Relaxed crystal structures

NiRuP6 (C2/m), relaxed in r2SCAN:
{"group": "C2/m", "cell": {"a": 11.104, "b": 7.934, "c": 7.903, "beta": 134.6}, "sites": [["Ni", "4e", 0.25, 0.25, 0], ["Ru", "4f", 0.25, 0.25, 0.5], ["P", "4i", 0.146, 0, 0.2856], ["P", "4i", 0.1471, 0, 0.0033], ["P", "8j", 0.0017, 0.3581, 0.8545], ["P", "8j", 0.1419, 0.1469, 0.6452]]}

W2NiOsB2 (Pmn21), relaxed in r2SCAN:
{"group": "Pmn2_1", "cell": {"a": 3.285, "b": 5.958, "c": 6.804}, "sites": [["W", "2a", 0, 0.7865, 0.179], ["W", "2a", 0, 0.2696, 0.3396], ["Ni", "2a", 0, 0.9064, 0.5684], ["Os", "2a", 0, 0.392, 0.9553], ["B", "2a", 0, 0.5057, 0.6454], ["B", "2a", 0, 0.0187, 0.8784]]}

TaWCoNiB2 (Pmn21), relaxed in r2SCAN:
{"group": "Pmn2_1", "cell": {"a": 3.26, "b": 5.756, "c": 6.681}, "sites": [["W", "2a", 0, 0.7773, 0.177], ["Ta", "2a", 0, 0.28, 0.3241], ["Ni", "2a", 0, 0.8911, 0.5582], ["Co", "2a", 0, 0.3927, 0.9423], ["B", "2a", 0, 0.5099, 0.6261], ["B", "2a", 0, 0.0248, 0.8755]]}

W2FeNiB2 (Pmn21), relaxed in r2SCAN:
{"group": "Pmn2_1", "cell": {"a": 3.204, "b": 5.776, "c": 6.685}, "sites": [["W", "2a", 0, 0.7789, 0.175], ["W", "2a", 0, 0.2821, 0.328], ["Ni", "2a", 0, 0.8958, 0.5565], ["Fe", "2a", 0, 0.3908, 0.9401], ["B", "2a", 0, 0.5128, 0.6324], ["B", "2a", 0, 0.0143, 0.8687]]}

Ta4NiRuC (F-43m), relaxed in r2SCAN:
{"group": "F-43m", "cell": {"a": 11.751}, "sites": [["Ta", "24f", 0.1865, 0, 0], ["Ta", "24g", 0.5647, 0.25, 0.25], ["Ta", "16e", 0.3684, 0.3684, 0.3684], ["Ni", "16e", 0.157, 0.157, 0.157], ["Ru", "16e", 0.5843, 0.5843, 0.5843], ["C", "16e", 0.8755, 0.8755, 0.8755]]}

VWCoNiB2 (Pmn21), relaxed in r2SCAN:
{"group": "Pmn2_1", "cell": {"a": 3.194, "b": 5.636, "c": 6.506}, "sites": [["W", "2a", 0, 0.7753, 0.177], ["V", "2a", 0, 0.2815, 0.331], ["Ni", "2a", 0, 0.89, 0.5653], ["Co", "2a", 0, 0.3965, 0.9469], ["B", "2a", 0, 0.5172, 0.6327], ["B", "2a", 0, 0.0137, 0.8773]]}

WNiBe (Imma), relaxed in r2SCAN:
{"group": "Imma", "cell": {"a": 4.55, "b": 4.597, "c": 6.37}, "sites": [["W", "4e", 0, 0.25, 0.3794], ["Ni", "4a", 0, 0, 0], ["Be", "4d", 0.25, 0.25, 0.75]]}

Ta6NiOs (Pm-3), relaxed in r2SCAN:
{"group": "Pm-3", "cell": {"a": 5.106}, "sites": [["Ta", "6f", 0.2508, 0, 0.5], ["Ni", "1a", 0, 0, 0], ["Os", "1b", 0.5, 0.5, 0.5]]}

TaW2Co2NiB3 (Pnma), relaxed in r2SCAN:
{"group": "Pnma", "cell": {"a": 5.733, "b": 9.763, "c": 6.637}, "sites": [["Ta", "4c", 0.0268, 0.25, 0.1753], ["W", "8d", 0.0281, 0.5819, 0.1767], ["Ni", "4c", 0.1428, 0.25, 0.5574], ["Co", "8d", 0.1414, 0.5823, 0.559], ["B", "4c", 0.7675, 0.25, 0.6265], ["B", "8d", 0.7677, 0.5801, 0.624]]}

TaW2Co2NiB3 (P21/c), relaxed in r2SCAN:
{"group": "P2_1/c", "cell": {"a": 6.594, "b": 6.635, "c": 8.67, "beta": 101.73}, "sites": [["W", "4e", 0.1022, 0.1757, 0.0743], ["W", "4e", 0.4351, 0.1754, 0.4094], ["Ta", "4e", 0.7665, 0.1771, 0.7397], ["Co", "4e", 0.1753, 0.559, 0.0354], ["Co", "4e", 0.5124, 0.5569, 0.3706], ["Ni", "4e", 0.8461, 0.5586, 0.7015], ["B", "4e", 0.5987, 0.6221, 0.8278], ["B", "4e", 0.9263, 0.6272, 0.159], ["B", "4e", 0.2628, 0.624, 0.4946]]}

TaW2Co2NiB3 (P21/c), relaxed in LDA:
{"group": "P2_1/c", "cell": {"a": 6.53, "b": 6.567, "c": 8.591, "beta": 101.67}, "sites": [["W", "4e", 0.1026, 0.1762, 0.0744], ["W", "4e", 0.4352, 0.1759, 0.4091], ["Ta", "4e", 0.7666, 0.1773, 0.7396], ["Co", "4e", 0.1757, 0.5587, 0.0352], ["Co", "4e", 0.5125, 0.5569, 0.3705], ["Ni", "4e", 0.8465, 0.5582, 0.7015], ["B", "4e", 0.5986, 0.6217, 0.8278], ["B", "4e", 0.9265, 0.6271, 0.1589], ["B", "4e", 0.2625, 0.6236, 0.4946]]}

TaW2Co2NiB3 (Amm2), relaxed in r2SCAN:
{"group": "Amm2", "cell": {"a": 3.248, "b": 10.068, "c": 5.737}, "sites": [["Ta", "2b", 0.5, 0, 0.59], ["W", "4e", 0.5, 0.2925, 0.704], ["Ni", "2a", 0, 0, 0.2469], ["Co", "4d", 0, 0.1206, 0.8748], ["B", "4d", 0, 0.3278, -0.0015], ["B", "2b", 0.5, 0, 0.0099]]}
